Relaxed crystal structures

BaP8 (C2/m), relaxed in r2SCAN:
{"group": "C2/m", "cell": {"a": 7.106, "b": 7.071, "c": 8.883, "beta": 114.55}, "sites": [["Ba", "2c", 0, 0, 0.5], ["P", "4i", 0.2011, 0, 0.2173], ["P", "4i", 0.5233, 0, 0.3851], ["P", "8j", 0.1726, 0.2696, 0.0897]]}

CrBeP4 (P2/m), relaxed in r2SCAN:
{"group": "P2/m", "cell": {"a": 5.139, "b": 2.816, "c": 5.899, "beta": 89.05}, "sites": [["Cr", "1a", 0, 0, 0], ["Be", "1h", 0.5, 0.5, 0.5], ["P", "2m", 0.1607, 0, 0.3791], ["P", "2n", 0.6582, 0.5, 0.1223]]}
